Relaxed surfaces of RuNbO4 (Cmmm)

Miller indices refer to the conventional cell with roughly a = 6.7 Å, b = 6.7 Å, c = 6.0 Å. A slab's termination, or an adsorbate's site, needn't be the most stable one. Unless it was free, the lattice is the bulk crystal's, which may come from another functional.

A (100) slab (8 Nb, 32 O and 8 Ru atoms, net moment 11 μB), relaxed in r2SCAN with the first 20 atoms held:
48
Lattice="6.089 0 0 0 6.6438 0 0 0 27.4123" pbc="T T F"
Ru 1.499 0 12.034
Ru 4.59 0 12.034
O 0 1.349 12.034
O 3.044 1.321 12.034
Nb 0 3.322 12.034
Nb 3.044 3.322 12.034
O 0 5.295 12.034
O 3.044 5.323 12.034
O 1.523 3.322 13.336
O 4.566 3.322 13.336
O 1.523 0 14.077
O 4.566 0 14.077
Nb 0 0 15.378
Nb 3.044 0 15.378
O 0 1.973 15.378
O 3.044 2.001 15.378
Ru 1.499 3.322 15.378
Ru 4.59 3.322 15.378
O 3.044 4.643 15.378
O 0 4.671 15.378
O 1.531 0 7.466
O 4.558 0 7.466
Nb 0 0 8.608
Nb 3.044 0 8.644
O 0 2.012 8.631
O 0 4.632 8.631
O 3.044 2.01 8.653
Ru 1.523 3.322 8.732
Ru 4.566 3.322 8.732
O 3.044 4.634 8.653
O 1.51 0 10.02
O 4.579 0 10.02
O 1.525 3.322 10.717
O 4.564 3.322 10.717
O 1.525 0 16.696
O 4.564 0 16.696
O 1.51 3.322 17.392
O 4.579 3.322 17.392
Ru 1.523 0 18.68
Ru 4.566 0 18.68
O 0 1.31 18.781
O 3.044 1.312 18.759
Nb 0 3.322 18.804
Nb 3.044 3.322 18.769
O 0 5.334 18.781
O 3.044 5.331 18.759
O 1.531 3.322 19.946
O 4.558 3.322 19.946

A (310) slab (10 Nb, 40 O and 10 Ru atoms, net moment 10.4 μB), relaxed in r2SCAN with the first 24 atoms held:
60
Lattice="6.089 0 0 0 10.5116 0 0 0 25.9518" pbc="T T F"
O 0 9.233 11.364
O 3.044 9.259 11.373
O 1.523 3.563 11.616
O 4.566 3.563 11.616
Ru 1.499 0 11.793
Ru 4.59 0 11.793
O 1.523 6.948 11.97
O 4.566 6.948 11.97
O 0 1.279 12.222
O 3.044 1.253 12.213
Nb 0 3.149 12.85
Nb 3.044 3.149 12.85
O 0 5.02 13.477
O 3.044 5.046 13.486
O 1.523 9.862 13.73
O 4.566 9.862 13.73
Ru 1.499 6.299 13.906
Ru 4.59 6.299 13.906
O 1.523 2.736 14.083
O 4.566 2.736 14.083
O 0 7.578 14.335
O 3.044 7.551 14.327
Nb 0 9.448 14.963
Nb 3.044 9.448 14.963
O 1.547 1.047 7.444
O 4.542 1.047 7.444
Nb 0 1.156 8.582
Nb 3.044 1.151 8.681
O 0 2.923 9.049
O 3.044 2.905 9.168
O 1.535 7.762 9.549
O 4.554 7.762 9.549
Ru 1.499 4.251 9.73
Ru 4.59 4.251 9.73
O 1.496 0.54 9.85
O 4.593 0.54 9.85
O 3.044 5.447 10.044
O 0 5.5 10.045
Nb 0 7.417 10.639
Nb 3.044 7.416 10.709
O 0 0.822 15.624
O 3.044 0.812 15.607
O 1.5 5.646 15.802
O 4.589 5.646 15.802
Ru 1.531 2.118 15.978
Ru 4.558 2.118 15.978
O 1.524 9.042 16.221
O 4.565 9.042 16.221
O 0 3.295 16.499
O 3.044 3.299 16.482
Nb 3.044 5.283 17.134
Nb 0 5.217 17.163
O 3.044 7.123 17.678
O 0 7.119 17.77
Ru 1.502 8.455 18.124
Ru 4.587 8.455 18.124
O 1.534 4.837 18.228
O 4.555 4.837 18.228
O 3.044 9.278 18.704
O 0 9.423 18.725

A (201) slab (16 Nb, 64 O and 16 Ru atoms, net moment 22 μB), relaxed in r2SCAN with the first 30 atoms held:
96
Lattice="7.6999 0 0 1.9674 11.9874 0 0 0 26.5026" pbc="T T F"
O 1.613 4.453 11.449
O 6.446 10.447 11.449
Ru 6 2.869 11.763
Ru 3.134 8.863 11.763
O 2.724 1.303 12.099
O 7.557 7.296 12.099
Nb 0.956 0.457 12.507
O 7.793 2.262 12.507
O 6.653 4.646 12.507
Nb 5.789 6.451 12.507
O 4.926 8.256 12.507
O 3.786 10.64 12.507
O 4.021 5.605 12.915
O 8.855 11.599 12.915
Ru 0.745 4.039 13.251
Ru 5.579 10.032 13.251
O 5.133 2.455 13.565
O 2.266 8.448 13.565
Nb 3.363 1.608 13.973
O 2.512 3.388 13.973
O 1.348 5.822 13.973
Nb 8.197 7.602 13.973
O 7.346 9.382 13.973
O 6.182 11.816 13.973
O 1.594 0.762 14.38
O 6.428 6.756 14.38
Ru 3.115 5.172 14.694
Ru 7.949 11.166 14.694
O 7.539 3.605 15.03
O 4.673 9.599 15.03
O 7.509 1.607 7.459
O 8.061 3.986 7.756
O 4.987 9.96 7.756
O 5.521 4.753 7.984
O 4.279 7.419 7.973
O 2.44 10.874 8.034
Nb 3.222 8.945 8.201
Ru 6.589 0.127 8.334
Nb 6.315 3.097 8.251
O 5.059 1.67 8.588
Ru 1.169 0.697 8.705
Ru 5.922 6.575 8.659
O 1.626 8.186 8.661
O 7.48 10.728 9.117
O 2.768 5.079 9.211
O 1.973 2.352 9.42
Nb 1.098 4.292 9.403
O 6.545 8.251 9.449
Nb 5.682 10.141 9.428
O 7.736 5.982 9.5
O 4.916 11.978 9.529
O 6.959 3.305 10.001
O 3.924 9.275 9.976
Ru 3.72 1.704 10.284
Ru 8.38 7.712 10.278
O 0.417 0.116 10.721
O 5.125 6.154 10.704
O 4.272 3.525 10.981
Nb 3.364 5.316 11.045
Nb 8.203 11.26 10.969
O 5.425 1.064 11.131
O 2.486 7.115 11.069
O 9.08 9.484 11.055
O 6.539 0.985 15.336
O 4.891 4.576 15.425
O 3.812 6.925 15.407
Nb 2.947 8.705 15.426
Nb 5.807 2.808 15.489
O 1.987 10.546 15.496
O 3.841 1.887 15.824
O 8.881 7.892 15.778
Ru 0.596 0.375 16.166
Ru 5.626 6.348 16.204
O 2.38 4.788 16.488
O 7.016 10.726 16.458
O 1.333 2.072 16.905
Nb 8.298 3.978 17.046
O 7.431 5.754 16.976
O 6.293 8.076 17.002
O 4.327 11.654 17.006
Nb 5.15 9.861 17.089
O 3.533 8.963 17.263
O 6.542 3.307 17.369
Ru 3.111 1.449 17.649
O 4.667 5.918 17.837
Ru 8.067 7.49 17.796
O 6.928 0.442 17.94
Ru 5.433 1.995 18.147
Nb 3.084 5.118 18.245
Nb 7.702 10.928 18.191
O 3.861 3.253 18.371
O 1.946 6.666 18.489
O 8.554 9.351 18.462
O 1.329 4.107 18.713
O 5.97 10.103 18.732
O 4.428 0.553 18.871
